Relaxed structures from a DFT study of Y on Al's site next to a vacancy of Al in AlN (P63mc)

They can include metastable forms and reference structures, such as a clean host or a free molecule. Learned potentials proposed many of the starting structures, and made any amorphous part.

A periodic cell (Al148N150Y, charge -1, net moment 2 μB), relaxed in DD-r2SCAN (23.6% exact exchange):
299
Lattice="15.468 0 0 -7.734 13.3956 0 0 0 14.8518" pbc="T T T"
Al 3.095 1.785 -0.001
Al 6.188 1.778 0.001
Al 12.394 1.753 0
Al 7.758 4.418 0.029
Al 4.646 4.468 0.003
Al 0.038 7.143 0
Al 3.093 7.144 0.004
Al -4.588 9.825 0.029
Al 1.55 9.826 0.002
Al 4.629 9.829 0.01
Al -6.187 12.495 0.003
Al -3.087 12.505 0.001
Al 0.001 12.501 0
Al 3.093 12.498 0.002
Al 6.187 12.502 0.004
Al 6.144 7.177 0.052
Al 7.684 9.843 0.052
N 10.812 4.165 1.787
N -2.842 7.307 1.787
N 9.248 1.725 1.887
N 12.396 1.734 1.889
N 0.001 1.786 1.892
N 3.092 1.786 1.891
N 6.18 1.784 1.894
N -1.555 4.469 1.878
N 1.547 4.463 1.892
N 4.631 4.462 1.897
N 7.734 4.466 1.909
N 3.072 7.148 1.894
N 0.055 7.151 1.889
N 6.061 7.16 1.913
N 8.888 7.371 1.902
N -4.642 9.822 1.909
N 1.55 9.83 1.892
N 4.622 9.833 1.898
N -1.511 9.881 1.887
N 7.657 9.924 1.913
N -6.189 12.512 1.897
N -3.096 12.509 1.894
N -0.002 12.503 1.89
N 3.088 12.496 1.892
N 6.173 12.519 1.894
Y 10.693 6.328 2.051
Al 1.547 0.9 2.477
Al 4.634 0.896 2.479
Al 7.717 0.876 2.483
Al 10.825 0.886 2.469
Al 13.927 0.889 2.484
Al 9.262 3.499 2.476
Al 12.379 3.519 2.459
Al -0.008 3.576 2.468
Al 3.088 3.567 2.477
Al 6.18 3.571 2.482
Al 1.553 6.247 2.484
Al 4.584 6.244 2.497
Al -1.499 6.273 2.459
Al 7.613 6.29 2.484
Al 0.004 8.935 2.469
Al 3.086 8.931 2.478
Al 6.169 8.94 2.494
Al -3.04 8.983 2.476
Al 9.187 9.015 2.484
Al -4.643 11.615 2.482
Al -1.541 11.632 2.483
Al 1.543 11.611 2.475
Al 4.635 11.615 2.478
Al 7.712 11.661 2.497
N 1.544 0.899 4.369
N 4.634 0.896 4.37
N 7.725 0.89 4.374
N 10.822 0.894 4.366
N 13.919 0.898 4.375
N -0.006 3.575 4.362
N 3.086 3.571 4.369
N 6.175 3.568 4.372
N 9.268 3.562 4.367
N 12.371 3.569 4.357
N 1.541 6.25 4.375
N 4.614 6.247 4.386
N 7.685 6.242 4.39
N -1.546 6.255 4.357
N 10.809 6.261 4.414
N -3.092 8.946 4.367
N -0.004 8.934 4.366
N 3.086 8.931 4.372
N 6.175 8.937 4.385
N 9.264 8.976 4.39
N -4.643 11.621 4.372
N -1.55 11.618 4.374
N 1.542 11.612 4.368
N 4.635 11.615 4.372
N 7.724 11.633 4.386
Al 12.368 1.792 4.949
Al -1.558 4.471 4.938
Al 10.819 4.484 4.931
Al -3.115 7.142 4.931
Al -0.009 7.146 4.949
Al 9.259 7.156 4.913
Al -0.004 1.792 4.951
Al 3.089 1.788 4.954
Al 6.181 1.786 4.955
Al 9.276 1.785 4.954
Al 1.539 4.465 4.951
Al 4.632 4.463 4.958
Al 7.726 4.466 4.952
Al 3.079 7.147 4.963
Al 6.165 7.146 4.966
Al -4.645 9.829 4.952
Al -1.549 9.827 4.954
Al 1.541 9.826 4.95
Al 4.63 9.829 4.956
Al 7.72 9.841 4.966
Al -6.19 12.51 4.958
Al -3.097 12.507 4.955
Al -0.003 12.504 4.957
Al 3.088 12.506 4.95
Al 6.177 12.513 4.963
N -0.001 1.788 6.842
N 3.091 1.787 6.845
N 6.182 1.785 6.845
N 9.276 1.783 6.844
N 12.371 1.787 6.841
N -1.551 4.467 6.836
N 1.544 4.464 6.842
N 4.635 4.464 6.847
N 7.73 4.463 6.848
N 10.823 4.457 6.836
N -0.003 7.146 6.841
N -3.09 7.151 6.836
N 9.262 7.154 6.832
N -4.641 9.828 6.848
N -1.547 9.828 6.844
N 1.544 9.826 6.841
N 4.631 9.828 6.846
N -6.189 12.507 6.847
N -3.096 12.506 6.845
N -0.002 12.503 6.846
N 3.089 12.503 6.841
N 3.086 7.148 6.85
N 6.173 7.148 6.856
N 7.723 9.833 6.856
N 6.18 12.507 6.85
Al 1.544 0.896 7.429
Al 4.637 0.894 7.43
Al 7.731 0.894 7.426
Al 10.825 0.894 7.422
Al 13.918 0.898 7.425
Al -0.006 3.575 7.421
Al 3.089 3.572 7.429
Al 6.184 3.572 7.426
Al 9.282 3.574 7.423
Al 12.366 3.577 7.421
Al -1.556 6.255 7.421
Al 1.54 6.251 7.425
Al 4.632 6.25 7.43
Al 7.732 6.257 7.42
Al 10.819 6.256 7.39
Al -3.095 8.927 7.423
Al -0.003 8.932 7.422
Al 3.088 8.933 7.429
Al 6.179 8.935 7.428
Al 9.275 8.928 7.42
Al -4.643 11.611 7.426
Al -1.55 11.611 7.426
Al 1.544 11.61 7.426
Al 4.635 11.612 7.429
Al 7.73 11.616 7.43
N 1.547 0.893 9.319
N 4.639 0.893 9.319
N 7.731 0.892 9.315
N 10.827 0.889 9.31
N 13.923 0.892 9.313
N 0.002 3.57 9.31
N 3.093 3.571 9.319
N 6.183 3.57 9.314
N 9.284 3.571 9.316
N 12.373 3.572 9.314
N 1.548 6.249 9.313
N 4.638 6.249 9.318
N -1.548 6.252 9.314
N 7.737 6.254 9.32
N 10.828 6.25 9.297
N -3.091 8.928 9.316
N 0.003 8.932 9.31
N 3.092 8.931 9.318
N 6.181 8.933 9.314
N 9.28 8.925 9.32
N -4.641 11.613 9.314
N -1.548 11.611 9.315
N 1.546 11.609 9.316
N 4.638 11.609 9.318
N 7.734 11.612 9.318
Al 0 1.786 9.9
Al 3.093 1.786 9.904
Al 6.187 1.787 9.901
Al 9.282 1.784 9.893
Al 12.373 1.784 9.891
Al -1.546 4.464 9.89
Al 1.546 4.464 9.9
Al 4.641 4.464 9.904
Al 7.734 4.463 9.888
Al 10.829 4.476 9.909
Al -3.103 7.137 9.909
Al 0.001 7.145 9.891
Al 3.093 7.144 9.9
Al 6.186 7.146 9.892
Al 9.296 7.135 9.909
Al -4.639 9.824 9.888
Al -1.545 9.822 9.893
Al 1.546 9.823 9.901
Al 4.639 9.823 9.905
Al 7.731 9.822 9.892
Al -6.187 12.502 9.904
Al -3.095 12.502 9.901
Al -0.001 12.502 9.899
Al 3.093 12.502 9.901
Al 6.187 12.502 9.9
N 0.004 1.782 11.788
N 3.095 1.785 11.794
N 6.188 1.785 11.791
N 9.282 1.774 11.779
N 12.378 1.77 11.774
N -1.534 4.457 11.772
N 1.552 4.463 11.788
N 4.645 4.465 11.794
N 7.733 4.46 11.771
N 10.831 4.464 11.802
N -3.091 7.141 11.802
N 0.015 7.148 11.774
N 3.1 7.145 11.787
N 6.189 7.149 11.778
N 9.303 7.131 11.819
N -4.637 9.826 11.771
N -1.536 9.827 11.779
N 1.551 9.824 11.79
N 4.642 9.822 11.795
N 7.73 9.819 11.778
N -6.185 12.498 11.794
N -3.093 12.501 11.791
N 0.002 12.501 11.787
N 3.095 12.498 11.79
N 6.189 12.496 11.787
Al 7.746 6.252 12.339
Al 9.285 8.919 12.339
Al 1.549 0.888 12.379
Al 4.642 0.891 12.377
Al 7.735 0.89 12.372
Al 10.831 0.89 12.372
Al 13.925 0.887 12.371
Al 0.005 3.568 12.375
Al 3.098 3.572 12.379
Al 6.194 3.573 12.379
Al 9.278 3.564 12.354
Al 12.389 3.559 12.355
Al -1.529 6.244 12.355
Al 1.554 6.25 12.371
Al 4.648 6.254 12.377
Al -3.089 8.936 12.354
Al 0.004 8.928 12.372
Al 3.095 8.929 12.377
Al 6.191 8.928 12.379
Al -4.638 11.602 12.379
Al -1.544 11.609 12.372
Al 1.548 11.608 12.375
Al 4.642 11.608 12.377
Al 7.735 11.601 12.377
Al 10.842 6.242 12.513
N 9.267 3.534 14.229
N 12.435 3.498 14.224
N 7.513 6.132 14.201
N -1.452 6.235 14.224
N -3.068 8.961 14.229
N 9.273 9.18 14.201
N 1.553 0.887 14.269
N 4.641 0.892 14.267
N 7.729 0.884 14.26
N 10.832 0.881 14.264
N 13.938 0.874 14.257
N 0.018 3.561 14.264
N 3.101 3.569 14.269
N 6.188 3.561 14.272
N 1.571 6.246 14.257
N 4.631 6.253 14.264
N 0.011 8.932 14.264
N 3.093 8.93 14.269
N 6.176 8.936 14.275
N -4.631 11.613 14.272
N -1.542 11.617 14.26
N 1.547 11.609 14.266
N 4.64 11.609 14.269
N 7.728 11.616 14.264
N 11.023 6.138 14.356
Al 0.004 1.78 14.849
Al 10.869 4.357 14.778
Al -1.541 4.461 14.829
Al 1.553 4.464 14.849
Al -2.98 7.161 14.778
Al 9.28 1.765 14.85
Al -1.53 9.834 14.85

A periodic cell (Al148N150Y, charge -2, net moment 1 μB), relaxed in DD-r2SCAN (23.6% exact exchange):
299
Lattice="15.468 0 0 -7.734 13.3956 0 0 0 14.8518" pbc="T T T"
Al -0.005 1.778 0.006
Al 3.095 1.786 0.004
Al 6.196 1.781 0.009
Al 9.294 1.801 0.011
Al -1.536 4.471 0
Al 1.549 4.464 0.002
Al 4.641 4.464 0.004
Al 7.737 4.462 0.004
Al 10.831 4.465 0.001
Al -3.091 7.142 0
Al 0 7.132 0
Al 6.207 7.119 0.008
Al 3.098 7.152 0.006
Al -1.545 9.821 0.001
Al -6.156 12.498 0.008
Al -3.09 12.501 0.004
Al -0.007 12.483 0.011
Y 3.325 12.368 0.41
N 4.617 9.674 1.798
N 6.304 12.597 1.798
N 0.003 1.821 1.892
N 3.09 1.79 1.893
N 6.182 1.789 1.901
N 9.252 1.836 1.903
N 12.355 1.804 1.894
N -1.548 4.476 1.891
N 1.543 4.467 1.891
N 4.635 4.466 1.893
N 7.724 4.476 1.894
N 10.825 4.475 1.896
N -3.096 7.145 1.892
N -0.01 7.139 1.891
N 3.064 7.124 1.892
N 6.2 7.126 1.893
N 9.283 7.145 1.89
N -4.641 9.821 1.89
N -1.557 9.821 1.896
N 1.521 9.831 1.894
N 7.735 9.822 1.872
N -6.165 12.5 1.893
N -3.109 12.505 1.894
N -0.058 12.502 1.903
Al 13.907 0.866 2.449
Al 3.11 8.956 2.449
Al 6.142 8.965 2.437
Al 7.681 11.63 2.437
Al 1.528 0.89 2.462
Al 4.634 0.894 2.476
Al 7.739 0.89 2.487
Al -0.003 3.579 2.476
Al 3.088 3.575 2.473
Al 6.183 3.577 2.476
Al 9.265 3.601 2.485
Al 12.377 3.582 2.48
Al 1.539 6.249 2.476
Al -1.552 6.254 2.478
Al 4.634 6.268 2.462
Al 7.73 6.26 2.477
Al 10.825 6.258 2.476
Al -3.101 8.929 2.476
Al -0.007 8.923 2.48
Al 9.265 8.939 2.464
Al -4.65 11.608 2.477
Al -1.58 11.609 2.485
N 2.902 12.613 2.526
Al 10.79 1.011 2.61
Al 1.426 11.582 2.61
N 1.542 0.898 4.361
N 4.632 0.895 4.37
N 7.726 0.897 4.386
N 13.915 0.92 4.362
N -0.003 3.585 4.37
N 3.088 3.575 4.366
N 6.181 3.577 4.37
N 9.261 3.606 4.378
N 12.379 3.603 4.373
N 1.534 6.247 4.37
N -1.555 6.256 4.369
N 4.633 6.252 4.361
N 7.731 6.259 4.369
N 10.823 6.26 4.369
N -3.103 8.93 4.369
N -0.024 8.911 4.373
N 3.066 8.922 4.362
N 6.182 8.928 4.35
N 9.275 8.934 4.36
N -4.649 11.608 4.369
N -1.586 11.609 4.378
N 7.734 11.615 4.35
N 10.815 1.043 4.473
N 1.41 11.545 4.473
N 4.636 11.612 4.607
Al 3.024 12.543 4.565
Al -0.005 1.795 4.936
Al 3.085 1.788 4.945
Al 4.634 4.471 4.945
Al 3.083 7.144 4.936
Al 6.181 7.152 4.931
Al 9.275 7.152 4.945
Al -4.65 9.824 4.945
Al 4.624 9.784 4.923
Al 7.719 9.832 4.924
Al -6.197 12.503 4.931
Al 6.213 12.536 4.923
Al 6.178 1.791 4.954
Al 9.249 1.829 5
Al 12.39 1.822 4.986
Al -1.547 4.477 4.955
Al 1.543 4.467 4.951
Al 7.721 4.482 4.957
Al 10.822 4.473 4.955
Al -3.099 7.147 4.952
Al -0.01 7.138 4.955
Al -1.556 9.824 4.955
Al 1.523 9.792 4.986
Al -3.115 12.505 4.957
Al -0.054 12.508 5
N 0.005 1.793 6.832
N 3.092 1.789 6.838
N 6.177 1.791 6.847
N -1.547 4.472 6.847
N 1.546 4.465 6.842
N 4.637 4.465 6.838
N 7.727 4.47 6.848
N 10.824 4.47 6.848
N -3.096 7.146 6.844
N -0.006 7.141 6.847
N 3.089 7.136 6.832
N 6.185 7.142 6.828
N 9.279 7.146 6.838
N -4.642 9.823 6.838
N -1.553 9.824 6.848
N 4.635 9.808 6.829
N 7.734 9.823 6.822
N -6.186 12.505 6.828
N -3.102 12.505 6.848
N 3.082 12.509 6.773
N 6.198 12.514 6.829
N 9.255 1.805 6.877
N 12.388 1.806 6.866
N 1.537 9.801 6.866
N -0.029 12.515 6.877
Al 1.544 0.894 7.414
Al 4.636 0.895 7.428
Al 7.723 0.899 7.448
Al 10.825 0.871 7.375
Al 13.925 0.898 7.418
Al -0.001 3.573 7.423
Al 3.092 3.573 7.424
Al 6.183 3.575 7.428
Al 9.276 3.58 7.442
Al 12.373 3.579 7.437
Al -1.55 6.253 7.431
Al 1.545 6.251 7.423
Al 4.638 6.252 7.414
Al 7.73 6.256 7.42
Al 10.824 6.254 7.427
Al -3.098 8.932 7.427
Al -0.007 8.928 7.437
Al 3.091 8.924 7.418
Al 6.185 8.932 7.402
Al 9.276 8.933 7.414
Al -4.647 11.611 7.42
Al -1.557 11.609 7.442
Al 1.564 11.622 7.375
Al 4.612 11.626 7.358
Al 7.731 11.61 7.402
N 1.552 0.894 9.305
N 4.642 0.894 9.319
N 7.731 0.895 9.332
N 10.83 0.888 9.295
N 13.93 0.898 9.303
N 0.002 3.573 9.313
N 3.095 3.571 9.315
N 6.187 3.57 9.319
N 9.283 3.575 9.328
N 12.375 3.579 9.322
N 1.547 6.248 9.313
N 4.641 6.246 9.305
N 7.738 6.247 9.309
N -1.547 6.251 9.32
N 10.829 6.251 9.317
N -3.093 8.928 9.317
N -0.005 8.926 9.322
N 3.093 8.92 9.303
N 6.198 8.921 9.29
N 9.287 8.927 9.304
N -4.635 11.608 9.309
N -1.549 11.606 9.328
N 1.552 11.61 9.295
N 4.645 11.607 9.277
N 7.747 11.605 9.29
Al 0.003 1.784 9.895
Al 3.094 1.784 9.901
Al 6.19 1.784 9.912
Al 9.293 1.777 9.899
Al 12.371 1.779 9.885
Al -1.544 4.463 9.903
Al 1.548 4.464 9.9
Al 4.642 4.465 9.901
Al 7.735 4.463 9.904
Al 10.829 4.465 9.908
Al -3.093 7.144 9.903
Al 0.003 7.143 9.903
Al 3.097 7.142 9.895
Al 6.189 7.141 9.887
Al 9.281 7.144 9.897
Al -4.64 9.823 9.897
Al -1.546 9.821 9.908
Al 1.552 9.829 9.885
Al 4.646 9.819 9.861
Al 7.737 9.821 9.879
Al -6.184 12.502 9.887
Al -3.091 12.502 9.904
Al 0.013 12.496 9.899
Al 3.103 12.497 9.89
Al 6.193 12.5 9.861
N 4.655 9.789 11.735
N 6.224 12.507 11.735
N 0.013 1.788 11.78
N 3.1 1.785 11.791
N 6.193 1.782 11.801
N 9.291 1.777 11.79
N 12.381 1.785 11.773
N -1.54 4.464 11.789
N 1.551 4.462 11.789
N 4.644 4.46 11.791
N 7.738 4.457 11.791
N 10.832 4.464 11.795
N -3.09 7.142 11.792
N 0.004 7.139 11.789
N 3.098 7.132 11.78
N 6.195 7.125 11.769
N 9.286 7.139 11.786
N -4.634 9.821 11.786
N -1.544 9.82 11.795
N 1.551 9.818 11.773
N 7.748 9.815 11.762
N -6.166 12.505 11.769
N -3.085 12.503 11.791
N 0.013 12.498 11.79
N 3.121 12.486 11.798
Al 4.701 11.574 12.338
Al 1.55 0.888 12.375
Al 4.646 0.89 12.382
Al 7.749 0.884 12.384
Al 10.844 0.881 12.403
Al 13.926 0.885 12.355
Al 0.005 3.567 12.376
Al 3.097 3.57 12.378
Al 6.192 3.568 12.382
Al 9.287 3.561 12.38
Al 12.381 3.565 12.373
Al -1.542 6.248 12.377
Al 1.553 6.249 12.376
Al 7.738 6.244 12.374
Al 10.83 6.248 12.379
Al 4.646 6.25 12.375
Al -3.089 8.929 12.379
Al 0.009 8.928 12.373
Al 3.103 8.93 12.355
Al 6.202 8.916 12.352
Al 9.286 8.927 12.371
Al -4.632 11.609 12.374
Al -1.534 11.609 12.38
Al 1.566 11.601 12.403
Al 7.754 11.603 12.352
N 4.929 11.443 14.143
N 13.927 0.898 14.233
N 3.092 8.922 14.233
N 6.26 8.854 14.22
N 7.836 11.584 14.22
N 1.555 0.892 14.266
N 4.644 0.894 14.272
N 7.742 0.888 14.278
N 10.847 0.994 14.267
N 0.006 3.572 14.264
N 3.096 3.57 14.267
N 6.188 3.568 14.272
N 9.278 3.586 14.267
N 12.39 3.601 14.262
N 1.549 6.246 14.264
N 4.645 6.244 14.266
N 7.749 6.232 14.261
N -1.546 6.25 14.265
N 10.834 6.25 14.267
N -3.09 8.925 14.267
N -0.017 8.901 14.262
N 9.305 8.916 14.257
N 1.469 11.542 14.267
N -4.616 11.605 14.261
N -1.561 11.605 14.267
Al 12.394 1.82 14.846
Al 9.285 7.139 14.85
Al 4.727 9.733 14.844
Al -4.634 9.822 14.85
Al 1.527 9.789 14.846
Al 7.751 9.813 14.833
Al 6.309 12.472 14.844

A periodic cell (Al148N150Y, charge -3), relaxed in DD-r2SCAN (23.6% exact exchange):
299
Lattice="15.468 0 0 -7.734 13.3956 0 0 0 14.8518" pbc="T T T"
Al -0.009 1.787 0.002
Al 12.358 1.777 0.006
Al -1.551 4.457 0.002
Al 1.541 4.462 0
Al 4.629 4.468 0.001
Al 10.824 4.459 0.001
Al -3.114 7.109 -0.001
Al 3.09 7.134 0.001
Al -6.228 12.503 -0.001
Al 6.18 12.503 0.001
N -1.529 9.526 1.776
N -3.343 12.668 1.776
N -0.008 1.792 1.893
N 3.052 1.844 1.887
N 6.178 1.794 1.903
N 12.38 1.79 1.9
N 9.337 1.871 1.889
N -1.546 4.456 1.893
N 1.541 4.463 1.892
N 4.63 4.476 1.896
N 7.732 4.474 1.896
N 10.842 4.481 1.894
N -3.116 7.095 1.888
N 0.029 7.08 1.887
N 3.097 7.131 1.896
N 6.186 7.144 1.893
N 9.279 7.146 1.891
N -4.632 9.829 1.873
N 1.548 9.812 1.903
N 4.647 9.818 1.896
N 7.734 9.822 1.891
Y -1.377 11.708 1.919
N -6.242 12.509 1.888
N 3.195 12.51 1.889
N 6.208 12.508 1.894
Al 1.541 0.898 2.466
Al 4.594 0.948 2.467
Al 10.814 0.886 2.473
Al 13.917 0.893 2.474
Al 7.807 1.039 2.535
Al -0.002 3.572 2.475
Al 3.084 3.594 2.483
Al 6.18 3.578 2.473
Al 9.301 3.609 2.478
Al 12.372 3.569 2.474
Al -1.546 6.244 2.466
Al 1.56 6.233 2.483
Al 10.821 6.246 2.482
Al 4.643 6.253 2.479
Al 7.732 6.254 2.473
Al -3.091 8.887 2.456
Al 0.024 8.864 2.467
Al 3.095 8.922 2.473
Al 6.188 8.928 2.473
Al 9.29 8.936 2.464
Al -4.677 11.634 2.456
Al 1.709 11.6 2.535
Al 4.681 11.609 2.478
Al 7.725 11.608 2.482
N 0.339 12.699 2.511
N 1.545 0.897 4.364
N 4.632 0.916 4.363
N 10.833 0.897 4.378
N 13.927 0.895 4.37
N 7.737 1.051 4.444
N 0.001 3.573 4.369
N 3.09 3.582 4.376
N 6.175 3.606 4.369
N 9.299 3.612 4.375
N 12.378 3.577 4.37
N -1.544 6.248 4.364
N 1.553 6.244 4.376
N 4.646 6.255 4.371
N 7.737 6.261 4.367
N 10.831 6.261 4.374
N -3.092 8.922 4.352
N 0.015 8.913 4.363
N 3.117 8.904 4.369
N 6.197 8.929 4.367
N 9.288 8.935 4.36
N 1.685 11.534 4.444
N -4.647 11.616 4.352
N -1.567 11.599 4.37
N 4.684 11.606 4.375
N 7.744 11.608 4.374
Al 0.051 12.532 4.592
Al 0.002 1.787 4.948
Al 12.375 1.787 4.948
Al -1.546 4.467 4.948
Al 7.736 4.471 4.949
Al -3.086 7.154 4.946
Al 9.285 7.151 4.947
Al -4.624 9.834 4.932
Al 4.646 9.823 4.949
Al 7.742 9.824 4.947
Al -1.535 9.855 4.912
Al -6.176 12.505 4.946
Al -3.061 12.498 4.912
Al 3.094 1.788 4.951
Al 6.173 1.818 4.971
Al 9.3 1.824 4.979
Al 1.545 4.465 4.958
Al 4.638 4.475 4.955
Al 10.837 4.48 4.957
Al 0.002 7.144 4.951
Al 3.101 7.138 4.955
Al 6.191 7.147 4.951
Al 1.567 9.796 4.971
Al 3.136 12.501 4.979
Al 6.205 12.504 4.957
N 0.001 1.788 6.84
N 3.087 1.792 6.842
N 12.385 1.793 6.841
N -1.545 4.465 6.84
N 1.545 4.465 6.847
N 4.638 4.472 6.846
N 7.735 4.472 6.842
N 10.834 4.474 6.848
N -3.091 7.147 6.84
N 0.002 7.137 6.842
N 3.098 7.14 6.846
N 6.189 7.146 6.844
N 9.281 7.148 6.84
N -4.636 9.826 6.832
N -1.541 9.813 6.823
N 4.646 9.822 6.842
N 7.737 9.823 6.84
N -6.184 12.504 6.84
N -3.1 12.513 6.823
N 0.022 12.516 6.753
N 6.198 12.505 6.848
N 6.169 1.803 6.858
N 9.306 1.808 6.862
N 1.552 9.8 6.858
N 3.124 12.514 6.862
Al -1.509 11.632 7.343
Al 1.548 0.894 7.421
Al 4.64 0.888 7.422
Al 7.74 0.87 7.369
Al 10.835 0.898 7.434
Al 13.922 0.895 7.427
Al -0.001 3.572 7.427
Al 3.096 3.573 7.426
Al 6.188 3.575 7.432
Al 9.283 3.579 7.435
Al 12.376 3.573 7.427
Al -1.546 6.252 7.421
Al 1.548 6.253 7.426
Al 4.642 6.253 7.433
Al 7.736 6.252 7.428
Al 10.831 6.257 7.424
Al -3.079 8.942 7.415
Al -0.005 8.934 7.422
Al 3.096 8.93 7.432
Al 6.188 8.932 7.428
Al 9.288 8.935 7.418
Al -4.623 11.617 7.415
Al 1.529 11.627 7.369
Al 4.647 11.609 7.435
Al 7.74 11.61 7.424
N 1.541 0.896 9.308
N 4.633 0.889 9.311
N 7.734 0.887 9.283
N 10.833 0.897 9.313
N 13.92 0.894 9.316
N -0.003 3.571 9.316
N 3.092 3.574 9.314
N 6.187 3.579 9.315
N 9.277 3.578 9.318
N 12.374 3.571 9.316
N -1.548 6.245 9.308
N 1.548 6.25 9.314
N 4.64 6.252 9.321
N 7.732 6.252 9.318
N 10.824 6.251 9.312
N -3.093 8.931 9.309
N -0.007 8.927 9.311
N 3.099 8.927 9.315
N 6.186 8.929 9.318
N 9.277 8.929 9.308
N -4.64 11.611 9.309
N -1.544 11.612 9.272
N 1.541 11.613 9.283
N 4.644 11.604 9.318
N 7.732 11.607 9.312
Al -0.004 1.784 9.903
Al 3.094 1.783 9.894
Al 6.197 1.777 9.886
Al 9.27 1.775 9.895
Al 12.367 1.782 9.909
Al -1.551 4.464 9.903
Al 1.546 4.465 9.9
Al 4.643 4.462 9.907
Al 7.732 4.461 9.911
Al 10.823 4.461 9.904
Al -3.093 7.144 9.889
Al -0.003 7.147 9.894
Al 3.092 7.149 9.907
Al 6.186 7.144 9.907
Al 9.279 7.144 9.9
Al -4.64 9.824 9.886
Al -1.544 9.846 9.902
Al 1.543 9.838 9.886
Al 4.635 9.824 9.911
Al 7.732 9.823 9.9
Al -6.188 12.504 9.889
Al -3.073 12.494 9.902
Al -0.007 12.499 9.91
Al 3.078 12.499 9.895
Al 6.181 12.501 9.904
N -0.007 1.785 11.79
N 3.077 1.79 11.776
N 6.179 1.788 11.758
N 9.282 1.781 11.768
N 12.372 1.785 11.793
N -1.552 4.46 11.79
N 1.541 4.462 11.786
N 4.637 4.464 11.791
N 7.729 4.462 11.797
N 10.823 4.459 11.787
N -3.1 7.127 11.77
N -0.005 7.128 11.776
N 3.09 7.142 11.791
N 6.184 7.143 11.795
N 9.274 7.14 11.789
N -4.656 9.815 11.767
N -1.553 9.823 11.796
N 1.544 9.816 11.758
N 4.634 9.821 11.797
N 7.726 9.821 11.789
N -6.205 12.507 11.77
N -3.097 12.498 11.796
N -0.021 12.491 11.799
N 3.089 12.507 11.768
N 6.179 12.503 11.787
Al 4.644 0.902 12.349
Al -3.106 8.92 12.348
Al 0.01 8.93 12.349
Al -4.656 11.605 12.348
Al 1.542 0.891 12.373
Al 7.728 0.876 12.446
Al 10.809 0.883 12.381
Al 13.911 0.89 12.381
Al 9.273 3.548 12.388
Al -0.004 3.57 12.376
Al 3.091 3.571 12.373
Al 6.186 3.55 12.391
Al 12.366 3.565 12.381
Al -1.551 6.249 12.373
Al 4.634 6.248 12.381
Al 7.729 6.242 12.384
Al 10.822 6.241 12.373
Al 1.544 6.25 12.373
Al 3.074 8.941 12.391
Al 6.176 8.932 12.384
Al 9.274 8.927 12.376
Al 1.529 11.614 12.446
Al 4.615 11.615 12.388
Al 7.722 11.611 12.373
Al -1.539 11.615 12.512
N 4.608 0.933 14.222
N 7.722 1.081 14.23
N -3.161 8.848 14.216
N 0.018 8.884 14.222
N 1.703 11.506 14.23
N -4.746 11.593 14.216
N 1.532 0.897 14.265
N 10.833 0.896 14.267
N 13.919 0.897 14.27
N -0.004 3.57 14.266
N 3.079 3.582 14.26
N 6.155 3.602 14.276
N 9.298 3.599 14.267
N 12.376 3.57 14.27
N -1.551 6.237 14.265
N 1.548 6.234 14.26
N 4.636 6.249 14.269
N 7.727 6.249 14.271
N 10.813 6.235 14.258
N 3.103 8.888 14.276
N 6.181 8.926 14.271
N 9.263 8.92 14.264
N 4.672 11.612 14.267
N 7.712 11.606 14.258
N -1.778 11.477 14.354
Al 3.084 1.799 14.847
Al 6.204 1.771 14.84
Al 9.248 1.77 14.845
Al 7.73 4.444 14.845
Al 0.006 7.131 14.847
Al 6.181 7.141 14.85
Al 9.276 7.136 14.847
Al -1.585 9.697 14.758
Al -4.644 9.822 14.825
Al 1.541 9.846 14.84
Al 4.62 9.831 14.845
Al 7.724 9.824 14.847
Al -3.223 12.533 14.758
Al 3.063 12.483 14.845
